Relaxed surfaces of MgMnTi2O6 (R3)

Miller indices refer to the conventional cell with roughly a = 5.2 Å, c = 14.2 Å. A slab's termination, or an adsorbate's site, needn't be the most stable one. Unless it was free, the lattice is the bulk crystal's, which may come from another functional.

A (11-20) slab (8 Mg, 8 Mn, 48 O and 16 Ti atoms), relaxed in r2SCAN+U with the first 32 atoms held:
80
Lattice="-4.7158 7.485 0 -6.3482 -7.485 0 0 0 24.3631" pbc="T T F"
O -7.873 -3.3 8.872
O -7.057 4.185 8.872
Ti -5.966 -3.759 9.598
Ti -8.026 -1.571 9.598
Ti -2.494 -1.571 9.598
Mg -5.532 0 9.598
Mg 0 0 9.598
Mn -7.682 2.131 9.598
Mn -2.15 2.131 9.598
Ti -5.15 3.726 9.598
O -6.08 -1.995 10.233
O -5.264 5.49 10.233
O -7.49 0.242 10.489
O -1.958 0.242 10.489
O -4.545 -4.432 10.625
O -3.729 3.053 10.625
O -7.084 -4.551 11.177
O -6.268 2.934 11.177
O -8.773 -1.872 11.297
O -3.241 -1.872 11.297
O -10.231 0.443 11.426
O -4.699 0.443 11.426
Ti -5.668 -5.314 12.151
Mg -3.174 -3.743 12.151
Mn -5.325 -1.612 12.151
Ti -8.324 -0.017 12.151
Ti -2.792 -0.017 12.151
Ti -4.852 2.171 12.151
Mg -2.358 3.742 12.151
Mn -4.508 5.873 12.151
O -8.438 1.747 12.787
O -2.906 1.747 12.787
O -6.823 -4.324 6.155
O -6.004 3.166 6.156
O -8.96 -1.847 6.303
O -3.427 -1.846 6.302
O -10.421 0.346 6.47
O -4.889 0.347 6.471
Mn -5.495 -1.729 6.943
Mn -4.681 5.753 6.94
Mg -8.534 -3.726 6.989
Mg -7.717 3.758 6.989
Ti -5.756 -5.354 7.083
Ti -8.661 -0.218 7.087
Ti -3.127 -0.218 7.086
Ti -4.939 2.132 7.083
O -8.474 1.796 7.271
O -2.944 1.797 7.272
O -5.087 -3.516 7.969
O -7.01 -0.737 8.005
O -1.477 -0.737 8.004
O -4.269 3.969 7.972
O -9.475 -0.739 8.716
O -3.943 -0.738 8.714
O -6.478 -5.62 8.796
O -5.662 1.865 8.796
O -5.084 -3.485 13
O -4.268 4 13.001
O -6.871 -0.738 13.121
O -1.338 -0.738 13.121
O -6.452 -5.603 13.809
O -9.366 -0.767 13.773
O -3.833 -0.767 13.772
O -5.636 1.881 13.809
O -7.888 -3.356 14.355
O -7.073 4.129 14.353
Ti -5.9 -3.704 14.67
Ti -7.763 -1.363 14.695
Ti -2.231 -1.363 14.695
Mg -11.01 0.053 14.659
Mg -5.478 0.053 14.659
Ti -5.084 3.781 14.67
Mn -7.879 2.14 14.838
Mn -2.347 2.141 14.839
O -5.969 -1.913 15.248
O -5.155 5.572 15.249
O -7.397 0.234 15.504
O -1.866 0.235 15.503
O -4.836 -4.616 15.709
O -4.022 2.867 15.709

A (11-20) slab (8 Mg, 8 Mn, 48 O and 16 Ti atoms), relaxed in r2SCAN+U with the first 24 atoms held:
80
Lattice="-4.7158 7.485 0 -6.3482 -7.485 0 0 0 24.3631" pbc="T T F"
O -4.836 -4.616 6.154
O -4.022 2.867 6.155
O -7.397 0.234 6.36
O -1.866 0.235 6.361
O -5.969 -1.913 6.616
O -5.155 5.572 6.614
Mn -7.879 2.14 7.025
Mn -2.347 2.141 7.025
Ti -5.9 -3.704 7.194
Ti -7.763 -1.363 7.169
Ti -2.231 -1.363 7.169
Mg -11.01 0.053 7.205
Mg -5.478 0.053 7.204
Ti -5.084 3.781 7.194
O -7.888 -3.356 7.509
O -7.073 4.129 7.511
O -6.452 -5.603 8.055
O -9.366 -0.767 8.09
O -3.833 -0.767 8.091
O -5.636 1.881 8.055
O -6.871 -0.738 8.743
O -1.338 -0.738 8.743
O -5.084 -3.485 8.864
O -4.268 4 8.863
O -8.423 1.745 9.042
O -2.891 1.746 9.041
Mg -8.661 -3.766 9.608
Mg -7.844 3.719 9.607
Ti -5.674 -5.306 9.695
Mn -5.246 -1.609 9.724
Ti -8.348 0.029 9.729
Ti -2.816 0.029 9.728
Ti -4.858 2.179 9.695
Mn -4.43 5.876 9.725
O -10.212 0.433 10.429
O -4.68 0.433 10.429
O -8.741 -1.888 10.539
O -3.209 -1.888 10.539
O -7.068 -4.513 10.638
O -6.252 2.972 10.637
O -4.521 -4.466 11.216
O -3.705 3.019 11.216
O -7.498 0.277 11.408
O -1.966 0.277 11.408
O -6.093 -1.946 11.629
O -5.277 5.539 11.63
Ti -5.938 -3.755 12.198
Ti -7.985 -1.586 12.231
Ti -2.453 -1.586 12.231
Ti -5.122 3.73 12.199
Mg -5.606 0.023 12.275
Mg -0.074 0.023 12.274
Mn -7.767 2.139 12.42
Mn -2.235 2.138 12.42
O -7.851 -3.301 12.937
O -7.034 4.184 12.937
O -6.469 -5.589 13.079
O -9.48 -0.702 13.095
O -3.948 -0.702 13.095
O -5.653 1.896 13.079
O -4.984 -3.523 13.759
O -4.168 3.962 13.759
O -7.06 -0.807 13.966
O -1.528 -0.807 13.967
O -2.918 1.85 14.518
O -8.45 1.85 14.518
Ti -5.689 -5.258 14.74
Ti -4.873 2.227 14.74
Mg -8.526 -3.655 14.82
Ti -8.795 -0.278 14.752
Ti -3.263 -0.278 14.752
Mg -7.709 3.83 14.82
Mn -5.725 -2.037 15.043
Mn -4.909 5.448 15.043
O -10.393 0.528 15.449
O -4.861 0.528 15.449
O -9.172 -1.88 15.549
O -3.64 -1.88 15.549
O -6.683 -3.968 15.597
O -5.867 3.516 15.598

A (11-20) slab with CO added as an adsorbate (1 C, 8 Mg, 8 Mn, 49 O and 16 Ti atoms), relaxed in r2SCAN+U with the first 24 atoms held:
82
Lattice="-4.7158 7.485 0 -6.3482 -7.485 0 0 0 24.3631" pbc="T T F"
O -4.836 -4.616 6.154
O -4.022 2.867 6.155
O -7.397 0.234 6.36
O -1.866 0.235 6.361
O -5.969 -1.913 6.616
O -5.155 5.572 6.614
Mn -7.879 2.14 7.025
Mn -2.347 2.141 7.025
Ti -5.9 -3.704 7.194
Ti -7.763 -1.363 7.169
Ti -2.231 -1.363 7.169
Mg -11.01 0.053 7.205
Mg -5.478 0.053 7.204
Ti -5.084 3.781 7.194
O -7.888 -3.356 7.509
O -7.073 4.129 7.511
O -6.452 -5.603 8.055
O -9.366 -0.767 8.09
O -3.833 -0.767 8.091
O -5.636 1.881 8.055
O -6.871 -0.738 8.743
O -1.338 -0.738 8.743
O -5.084 -3.485 8.864
O -4.268 4 8.863
O -8.423 1.746 9.042
O -2.893 1.743 9.043
Mg -8.665 -3.77 9.611
Mg -7.845 3.727 9.61
Ti -5.673 -5.306 9.694
Mn -5.245 -1.607 9.726
Ti -8.348 0.03 9.726
Ti -2.816 0.024 9.732
Ti -4.857 2.177 9.697
Mn -4.432 5.875 9.725
O -10.211 0.433 10.428
O -4.681 0.433 10.431
O -8.74 -1.888 10.539
O -3.214 -1.882 10.545
O -7.067 -4.511 10.635
O -6.257 2.969 10.638
O -4.523 -4.467 11.214
O -3.711 3.021 11.214
O -7.493 0.274 11.408
O -1.971 0.279 11.414
O -6.09 -1.944 11.636
O -5.281 5.544 11.626
Ti -5.945 -3.758 12.19
Ti -7.985 -1.58 12.225
Ti -5.134 3.747 12.189
Ti -2.48 -1.568 12.256
Mg -5.588 0.019 12.281
Mg -0.08 0.018 12.272
Mn -7.76 2.139 12.409
Mn -2.251 2.136 12.427
O -7.85 -3.295 12.932
O -7.039 4.183 12.936
O -6.476 -5.593 13.075
O -9.479 -0.695 13.095
O -3.94 -0.694 13.128
O -5.653 1.889 13.086
O -4.18 3.977 13.75
O -4.989 -3.536 13.756
O -7.062 -0.806 13.984
O -1.523 -0.823 13.969
O -8.453 1.839 14.519
O -2.915 1.895 14.503
Ti -5.695 -5.256 14.731
Ti -8.796 -0.272 14.75
Ti -4.859 2.231 14.73
Mg -8.531 -3.637 14.808
Ti -3.239 -0.304 14.838
Mg -7.704 3.804 14.815
Mn -5.733 -2.053 15.029
Mn -4.908 5.443 15.037
O -10.406 0.535 15.457
O -4.818 0.539 15.491
O -6.694 -3.975 15.596
O -9.182 -1.873 15.553
O -3.663 -1.923 15.563
O -5.858 3.512 15.599
C -2.08 0.403 16.829
O -1.699 0.841 17.789

A (11-20) slab with CO added as an adsorbate (1 C, 8 Mg, 8 Mn, 49 O and 16 Ti atoms), relaxed in r2SCAN+U with the first 24 atoms held:
82
Lattice="-4.7158 7.485 0 -6.3482 -7.485 0 0 0 24.3631" pbc="T T F"
O -4.836 -4.616 6.154
O -4.022 2.867 6.155
O -7.397 0.234 6.36
O -1.866 0.235 6.361
O -5.969 -1.913 6.616
O -5.155 5.572 6.614
Mn -7.879 2.14 7.025
Mn -2.347 2.141 7.025
Ti -5.9 -3.704 7.194
Ti -7.763 -1.363 7.169
Ti -2.231 -1.363 7.169
Mg -11.01 0.053 7.205
Mg -5.478 0.053 7.204
Ti -5.084 3.781 7.194
O -7.888 -3.356 7.509
O -7.073 4.129 7.511
O -6.452 -5.603 8.055
O -9.366 -0.767 8.09
O -3.833 -0.767 8.091
O -5.636 1.881 8.055
O -6.871 -0.738 8.743
O -1.338 -0.738 8.743
O -5.084 -3.485 8.864
O -4.268 4 8.863
O -8.424 1.754 9.04
O -2.895 1.761 9.049
Mg -8.657 -3.771 9.601
Mg -7.838 3.724 9.592
Ti -5.677 -5.301 9.696
Mn -5.243 -1.607 9.719
Ti -8.354 0.033 9.714
Ti -2.822 0.04 9.719
Ti -4.872 2.195 9.709
Mn -4.438 5.87 9.73
O -10.212 0.433 10.425
O -4.681 0.44 10.428
O -8.744 -1.901 10.518
O -3.203 -1.895 10.522
O -7.068 -4.515 10.64
O -6.256 2.981 10.654
O -4.524 -4.464 11.224
O -3.711 3.028 11.273
O -7.494 0.268 11.377
O -1.96 0.274 11.38
O -6.095 -1.972 11.61
O -5.257 5.519 11.64
Ti -5.939 -3.769 12.211
Ti -7.98 -1.611 12.193
Ti -2.437 -1.603 12.204
Mg -5.605 0.004 12.273
Mg -0.068 0.019 12.262
Ti -5.104 3.733 12.289
Mn -7.729 2.145 12.36
Mn -2.236 2.111 12.433
O -7.875 -3.304 12.95
O -7.03 4.179 12.953
O -6.482 -5.593 13.066
O -9.456 -0.72 13.086
O -3.933 -0.74 13.073
O -5.647 1.882 13.069
O -5.006 -3.53 13.79
O -6.988 -0.765 13.867
O -1.491 -0.736 13.871
O -4.28 4.001 13.937
O -8.464 1.815 14.481
O -2.931 1.814 14.555
Ti -5.715 -5.293 14.738
Ti -3.207 -0.286 14.712
Ti -8.659 -0.222 14.686
Mg -8.539 -3.661 14.846
Ti -4.935 2.126 14.785
Mg -7.703 3.77 14.819
Mn -5.64 -1.949 15.015
Mn -4.731 5.813 15.017
O -10.401 0.446 15.383
O -4.884 0.36 15.39
O -3.51 -1.901 15.533
O -8.964 -1.802 15.546
O -6.701 -4.05 15.615
O -6.053 3.11 15.725
C -5.563 5.322 17.083
O -5.87 5.084 18.138

A (11-20) slab with CO added as an adsorbate (1 C, 8 Mg, 8 Mn, 49 O and 16 Ti atoms), relaxed in r2SCAN+U with the first 26 atoms held:
82
Lattice="-4.7158 7.485 0 -6.3482 -7.485 0 0 0 24.3631" pbc="T T F"
O -6.823 -4.324 6.154
O -6.004 3.166 6.155
O -8.96 -1.847 6.302
O -3.427 -1.846 6.301
O -10.421 0.346 6.47
O -4.889 0.347 6.47
Mn -5.495 -1.729 6.942
Mn -4.681 5.753 6.939
Mg -8.534 -3.726 6.988
Mg -7.717 3.758 6.988
Ti -5.756 -5.354 7.083
Ti -8.661 -0.218 7.086
Ti -3.127 -0.218 7.086
Ti -4.939 2.132 7.083
O -8.474 1.796 7.271
O -2.944 1.797 7.271
O -5.087 -3.516 7.969
O -7.01 -0.737 8.004
O -1.477 -0.737 8.004
O -4.269 3.969 7.971
O -9.475 -0.739 8.715
O -3.943 -0.738 8.714
O -6.478 -5.62 8.796
O -5.662 1.865 8.795
O -7.873 -3.3 8.872
O -7.057 4.185 8.872
Mn -2.22 2.141 9.449
Mn -7.752 2.136 9.451
Ti -5.946 -3.773 9.599
Ti -8.002 -1.603 9.618
Ti -2.468 -1.603 9.612
Mg -5.608 0.004 9.586
Mg -0.073 0.006 9.589
Ti -5.131 3.714 9.599
O -6.098 -1.977 10.213
O -5.282 5.51 10.213
O -1.985 0.284 10.443
O -7.518 0.281 10.452
O -4.537 -4.462 10.599
O -3.722 3.028 10.6
O -7.081 -4.512 11.205
O -6.266 2.974 11.202
O -8.762 -1.899 11.304
O -3.232 -1.891 11.298
O -10.227 0.443 11.417
O -4.7 0.446 11.412
Mn -5.255 -1.64 12.102
Ti -8.385 0.058 12.098
Ti -2.855 0.055 12.082
Mn -4.435 5.842 12.105
Ti -5.697 -5.29 12.169
Ti -4.884 2.197 12.166
Mg -8.663 -3.774 12.258
Mg -7.843 3.715 12.264
O -8.438 1.748 12.826
O -2.908 1.751 12.806
O -5.091 -3.506 12.994
O -1.353 -0.74 13.039
O -4.273 3.978 13.006
O -6.89 -0.751 13.05
O -9.399 -0.775 13.736
O -3.867 -0.759 13.725
O -6.458 -5.608 13.821
O -5.643 1.877 13.821
O -7.092 4.15 14.232
O -7.9 -3.369 14.302
Ti -7.784 -1.369 14.597
Ti -2.251 -1.361 14.574
Mg -11.038 0.025 14.622
Mg -5.513 0.021 14.606
Ti -5.908 -3.701 14.671
Ti -5.103 3.775 14.678
Mn -7.875 2.141 14.912
Mn -2.36 2.113 14.862
O -5.98 -1.923 15.213
O -5.181 5.552 15.226
O -7.422 0.196 15.472
O -1.881 0.213 15.454
O -4.842 -4.593 15.732
O -4.006 2.893 15.721
C -6.618 2.64 17.024
O -6.518 2.473 18.131

A (11-20) slab with CO added as an adsorbate (1 C, 8 Mg, 8 Mn, 49 O and 16 Ti atoms), relaxed in r2SCAN+U with the first 26 atoms held:
82
Lattice="-4.7158 7.485 0 -6.3482 -7.485 0 0 0 24.3631" pbc="T T F"
O -6.823 -4.324 6.154
O -6.004 3.166 6.155
O -8.96 -1.847 6.302
O -3.427 -1.846 6.301
O -10.421 0.346 6.47
O -4.889 0.347 6.47
Mn -5.495 -1.729 6.942
Mn -4.681 5.753 6.939
Mg -8.534 -3.726 6.988
Mg -7.717 3.758 6.988
Ti -5.756 -5.354 7.083
Ti -8.661 -0.218 7.086
Ti -3.127 -0.218 7.086
Ti -4.939 2.132 7.083
O -8.474 1.796 7.271
O -2.944 1.797 7.271
O -5.087 -3.516 7.969
O -7.01 -0.737 8.004
O -1.477 -0.737 8.004
O -4.269 3.969 7.971
O -9.475 -0.739 8.715
O -3.943 -0.738 8.714
O -6.478 -5.62 8.796
O -5.662 1.865 8.795
O -7.873 -3.3 8.872
O -7.057 4.185 8.872
Mn -2.241 2.017 9.372
Mn -7.738 2.166 9.469
Ti -5.948 -3.75 9.6
Ti -7.991 -1.606 9.592
Mg -5.596 -0.003 9.599
Mg -0.068 -0.003 9.613
Ti -5.157 3.729 9.586
Ti -2.476 -1.568 9.657
O -6.102 -1.973 10.235
O -5.271 5.502 10.224
O -1.975 0.236 10.457
O -7.52 0.285 10.453
O -3.708 2.973 10.53
O -4.536 -4.438 10.621
O -7.048 -4.487 11.179
O -6.233 2.972 11.182
O -8.819 -1.885 11.278
O -3.209 -1.915 11.349
O -4.696 0.396 11.394
O -10.223 0.437 11.472
Mg -2.421 3.644 11.927
Ti -5.663 -5.25 12.141
Ti -8.363 0.008 12.069
Ti -4.845 2.097 12.095
Mn -4.464 5.862 12.146
Mn -5.18 -1.599 12.216
Ti -2.76 -0.034 12.256
Mg -7.752 3.722 12.309
O -8.408 1.713 12.776
O -2.874 1.772 12.766
O -6.947 -0.955 12.991
O -4.16 3.999 13.013
O -4.987 -3.521 13.127
O -1.308 -0.798 13.097
O -6.577 -5.456 13.741
O -5.666 1.839 13.704
O -3.793 -0.634 13.781
O -9.304 -0.689 13.978
O -6.944 4.013 14.23
Ti -7.688 -1.282 14.632
Ti -5.06 3.715 14.612
Mn -7.648 1.944 14.742
Ti -5.611 -3.947 14.837
Mn -2.187 2.164 14.795
Mg -5.985 -7.046 14.901
O -7.387 -3.155 14.942
Ti -2.051 -1.326 14.888
Mg -4.893 0.599 15.135
O -5.128 5.381 15.412
O -4.843 -5.44 15.546
O -6.919 0.093 15.471
O -1.552 0.324 15.502
O -4.061 2.483 15.544
O -4.679 -2.691 15.891
C -3.893 -1.654 16.055
O -4.346 -0.639 16.623

A (11-20) slab with CO added as an adsorbate (1 C, 8 Mg, 8 Mn, 49 O and 16 Ti atoms), relaxed in r2SCAN+U with the first 26 atoms held:
82
Lattice="-4.7158 7.485 0 -6.3482 -7.485 0 0 0 24.3631" pbc="T T F"
O -6.823 -4.324 6.154
O -6.004 3.166 6.155
O -8.96 -1.847 6.302
O -3.427 -1.846 6.301
O -10.421 0.346 6.47
O -4.889 0.347 6.47
Mn -5.495 -1.729 6.942
Mn -4.681 5.753 6.939
Mg -8.534 -3.726 6.988
Mg -7.717 3.758 6.988
Ti -5.756 -5.354 7.083
Ti -8.661 -0.218 7.086
Ti -3.127 -0.218 7.086
Ti -4.939 2.132 7.083
O -8.474 1.796 7.271
O -2.944 1.797 7.271
O -5.087 -3.516 7.969
O -7.01 -0.737 8.004
O -1.477 -0.737 8.004
O -4.269 3.969 7.971
O -9.475 -0.739 8.715
O -3.943 -0.738 8.714
O -6.478 -5.62 8.796
O -5.662 1.865 8.795
O -7.873 -3.3 8.872
O -7.057 4.185 8.872
Mn -7.749 2.14 9.451
Mn -2.22 2.127 9.451
Ti -5.947 -3.772 9.598
Ti -8 -1.604 9.611
Ti -2.469 -1.6 9.616
Mg -5.603 0.007 9.589
Mg -0.073 0.005 9.588
Ti -5.131 3.713 9.6
O -6.098 -1.976 10.211
O -5.279 5.508 10.21
O -7.518 0.281 10.449
O -1.982 0.275 10.454
O -4.537 -4.461 10.596
O -3.716 3.022 10.595
O -7.078 -4.507 11.208
O -6.257 2.972 11.198
O -8.767 -1.892 11.3
O -3.223 -1.897 11.306
O -10.234 0.444 11.421
O -4.695 0.435 11.417
Mn -5.246 -1.63 12.096
Ti -8.39 0.045 12.083
Ti -2.818 0.031 12.121
Mn -4.457 5.845 12.105
Ti -5.689 -5.284 12.166
Mg -8.664 -3.77 12.249
Ti -4.868 2.177 12.152
Mg -7.829 3.719 12.26
O -8.438 1.746 12.803
O -2.9 1.748 12.811
O -5.079 -3.494 12.992
O -6.895 -0.757 13.045
O -4.258 3.986 12.995
O -1.358 -0.754 13.073
O -9.404 -0.773 13.745
O -3.863 -0.764 13.741
O -6.431 -5.591 13.833
O -5.637 1.876 13.803
O -7.901 -3.357 14.309
O -7.073 4.104 14.252
Mg -6.357 -7.467 14.582
Ti -7.789 -1.355 14.596
Mg -5.516 0.035 14.597
Ti -5.103 3.791 14.65
Ti -5.896 -3.687 14.667
Ti -2.295 -1.366 14.694
Mn -7.893 2.122 14.846
Mn -2.384 2.147 14.868
O -5.981 -1.909 15.226
O -5.216 5.564 15.254
O -7.418 0.224 15.453
O -1.883 0.254 15.46
O -4.784 -4.516 15.729
O -4.052 2.893 15.719
C -3.46 -1.957 16.728
O -3.846 -2.14 17.765

A (11-20) slab with CO added as an adsorbate (1 C, 8 Mg, 8 Mn, 49 O and 16 Ti atoms), relaxed in r2SCAN+U with the first 26 atoms held:
82
Lattice="-4.7158 7.485 0 -6.3482 -7.485 0 0 0 24.3631" pbc="T T F"
O -6.823 -4.324 6.154
O -6.004 3.166 6.155
O -8.96 -1.847 6.302
O -3.427 -1.846 6.301
O -10.421 0.346 6.47
O -4.889 0.347 6.47
Mn -5.495 -1.729 6.942
Mn -4.681 5.753 6.939
Mg -8.534 -3.726 6.988
Mg -7.717 3.758 6.988
Ti -5.756 -5.354 7.083
Ti -8.661 -0.218 7.086
Ti -3.127 -0.218 7.086
Ti -4.939 2.132 7.083
O -8.474 1.796 7.271
O -2.944 1.797 7.271
O -5.087 -3.516 7.969
O -7.01 -0.737 8.004
O -1.477 -0.737 8.004
O -4.269 3.969 7.971
O -9.475 -0.739 8.715
O -3.943 -0.738 8.714
O -6.478 -5.62 8.796
O -5.662 1.865 8.795
O -7.873 -3.3 8.872
O -7.057 4.185 8.872
Mn -7.752 2.138 9.449
Mn -2.221 2.135 9.449
Ti -5.945 -3.774 9.601
Ti -7.999 -1.605 9.613
Ti -2.468 -1.602 9.615
Mg -5.606 0.005 9.585
Mg -0.074 0.004 9.588
Ti -5.131 3.717 9.599
O -6.097 -1.977 10.213
O -5.281 5.509 10.217
O -7.517 0.282 10.447
O -1.986 0.28 10.447
O -4.538 -4.461 10.6
O -3.721 3.024 10.596
O -7.082 -4.51 11.208
O -6.267 2.975 11.201
O -8.762 -1.894 11.301
O -3.23 -1.897 11.3
O -10.232 0.444 11.414
O -4.7 0.444 11.41
Mn -5.251 -1.636 12.103
Ti -8.389 0.05 12.085
Ti -2.853 0.05 12.094
Mn -4.441 5.859 12.119
Ti -5.705 -5.295 12.177
Ti -4.883 2.193 12.159
Mg -8.668 -3.77 12.25
Mg -7.848 3.714 12.252
O -8.445 1.749 12.809
O -2.91 1.752 12.807
O -5.087 -3.504 12.998
O -6.888 -0.744 13.044
O -1.359 -0.738 13.048
O -4.271 3.982 12.993
O -9.393 -0.775 13.729
O -3.865 -0.769 13.723
O -6.457 -5.603 13.833
O -5.646 1.878 13.812
O -7.897 -3.358 14.302
O -7.088 4.118 14.286
Ti -7.779 -1.354 14.587
Ti -2.235 -1.349 14.594
Mg -5.498 0.033 14.62
Ti -5.905 -3.687 14.672
Mg -10.989 0.044 14.72
Ti -5.096 3.782 14.664
Mn -7.891 2.136 14.85
Mn -2.367 2.123 14.858
O -5.982 -1.91 15.216
O -5.18 5.559 15.223
O -7.423 0.225 15.461
O -1.914 0.219 15.47
O -4.828 -4.574 15.734
O -4.027 2.884 15.713
C -10.143 0.52 16.836
O -9.889 0.668 17.919

A (11-20) slab (8 Mg, 8 Mn, 48 O and 16 Ti atoms), relaxed in r2SCAN+U with the first 26 atoms held:
80
Lattice="-4.7158 7.485 0 -6.3482 -7.485 0 0 0 24.3631" pbc="T T F"
O -6.823 -4.324 6.154
O -6.004 3.166 6.155
O -8.96 -1.847 6.302
O -3.427 -1.846 6.301
O -10.421 0.346 6.47
O -4.889 0.347 6.47
Mn -5.495 -1.729 6.942
Mn -4.681 5.753 6.939
Mg -8.534 -3.726 6.988
Mg -7.717 3.758 6.988
Ti -5.756 -5.354 7.083
Ti -8.661 -0.218 7.086
Ti -3.127 -0.218 7.086
Ti -4.939 2.132 7.083
O -8.474 1.796 7.271
O -2.944 1.797 7.271
O -5.087 -3.516 7.969
O -7.01 -0.737 8.004
O -1.477 -0.737 8.004
O -4.269 3.969 7.971
O -9.475 -0.739 8.715
O -3.943 -0.738 8.714
O -6.478 -5.62 8.796
O -5.662 1.865 8.795
O -7.873 -3.3 8.872
O -7.057 4.185 8.872
Mn -7.752 2.136 9.449
Mn -2.219 2.137 9.451
Ti -5.946 -3.772 9.599
Ti -8 -1.604 9.615
Ti -2.468 -1.604 9.615
Mg -5.606 0.005 9.587
Mg -0.074 0.005 9.587
Ti -5.13 3.713 9.599
O -6.097 -1.976 10.212
O -5.281 5.509 10.213
O -7.516 0.281 10.449
O -1.985 0.28 10.448
O -4.537 -4.461 10.596
O -3.721 3.024 10.596
O -7.082 -4.508 11.204
O -6.266 2.976 11.204
O -8.761 -1.896 11.303
O -3.229 -1.897 11.303
O -10.23 0.442 11.414
O -4.697 0.442 11.414
Mn -5.253 -1.638 12.105
Ti -8.384 0.05 12.092
Ti -2.852 0.05 12.092
Mn -4.437 5.846 12.105
Ti -5.698 -5.291 12.165
Ti -4.882 2.194 12.165
Mg -8.661 -3.772 12.259
Mg -7.845 3.713 12.259
O -8.44 1.749 12.811
O -2.907 1.749 12.811
O -5.085 -3.505 12.995
O -6.888 -0.749 13.047
O -1.356 -0.749 13.047
O -4.268 3.98 12.995
O -9.393 -0.765 13.736
O -3.861 -0.766 13.736
O -6.461 -5.606 13.813
O -5.644 1.879 13.813
O -7.902 -3.363 14.304
O -7.086 4.121 14.304
Ti -7.776 -1.355 14.601
Ti -2.244 -1.356 14.601
Mg -11.033 0.034 14.622
Mg -5.5 0.034 14.622
Ti -5.909 -3.696 14.67
Ti -5.092 3.789 14.671
Mn -7.901 2.124 14.871
Mn -2.368 2.124 14.871
O -5.982 -1.915 15.215
O -5.166 5.569 15.215
O -7.413 0.221 15.46
O -1.881 0.22 15.459
O -4.847 -4.601 15.718
O -4.03 2.884 15.718

A (11-20) slab with H2O added as an adsorbate (2 H, 8 Mg, 8 Mn, 49 O and 16 Ti atoms), relaxed in r2SCAN+U with the first 26 atoms held:
83
Lattice="-4.7158 7.485 0 -6.3482 -7.485 0 0 0 24.3631" pbc="T T F"
O -6.823 -4.324 6.154
O -6.004 3.166 6.155
O -8.96 -1.847 6.302
O -3.427 -1.846 6.301
O -10.421 0.346 6.47
O -4.889 0.347 6.47
Mn -5.495 -1.729 6.942
Mn -4.681 5.753 6.939
Mg -8.534 -3.726 6.988
Mg -7.717 3.758 6.988
Ti -5.756 -5.354 7.083
Ti -8.661 -0.218 7.086
Ti -3.127 -0.218 7.086
Ti -4.939 2.132 7.083
O -8.474 1.796 7.271
O -2.944 1.797 7.271
O -5.087 -3.516 7.969
O -7.01 -0.737 8.004
O -1.477 -0.737 8.004
O -4.269 3.969 7.971
O -9.475 -0.739 8.715
O -3.943 -0.738 8.714
O -6.478 -5.62 8.796
O -5.662 1.865 8.795
O -7.873 -3.3 8.872
O -7.057 4.185 8.872
Mn -2.225 2.109 9.451
Mn -7.744 2.15 9.455
Ti -5.952 -3.772 9.595
Ti -8 -1.604 9.607
Ti -2.467 -1.592 9.619
Mg -5.601 0.01 9.588
Mg -0.075 0.004 9.59
Ti -5.128 3.712 9.602
O -6.099 -1.976 10.208
O -5.275 5.507 10.209
O -7.52 0.284 10.443
O -1.98 0.265 10.457
O -4.542 -4.458 10.604
O -3.707 3.018 10.591
O -7.071 -4.511 11.221
O -6.248 2.966 11.192
O -8.77 -1.884 11.295
O -3.218 -1.898 11.308
O -4.699 0.428 11.417
O -10.24 0.457 11.423
Mn -5.239 -1.609 12.083
Ti -8.391 0.046 12.072
Ti -4.857 2.16 12.146
Mn -4.469 5.842 12.108
Ti -5.676 -5.279 12.166
Mg -8.671 -3.773 12.238
Ti -2.788 0.005 12.158
Mg -7.807 3.734 12.254
O -2.89 1.743 12.814
O -8.433 1.756 12.791
O -5.086 -3.468 12.988
O -6.903 -0.754 13.041
O -4.246 3.983 12.985
O -1.347 -0.741 13.088
O -9.415 -0.768 13.727
O -3.85 -0.77 13.749
O -5.629 1.864 13.798
O -6.362 -5.569 13.891
O -7.042 4.095 14.196
O -7.903 -3.355 14.291
Ti -5.905 -3.657 14.639
Ti -7.816 -1.344 14.585
Mg -5.518 0.025 14.581
Mg -0.041 0.004 14.555
Ti -5.099 3.804 14.634
Ti -2.33 -1.39 14.803
Mn -7.856 2.132 14.81
Mn -2.402 2.146 14.866
O -6.021 -1.901 15.22
O -5.208 5.572 15.239
O -7.436 0.235 15.443
O -1.899 0.255 15.478
O -4.651 -4.301 15.747
O -4.057 2.899 15.716
H -3.913 -3.061 16.217
O -3.344 -2.211 16.414
H -3.781 -1.695 17.096
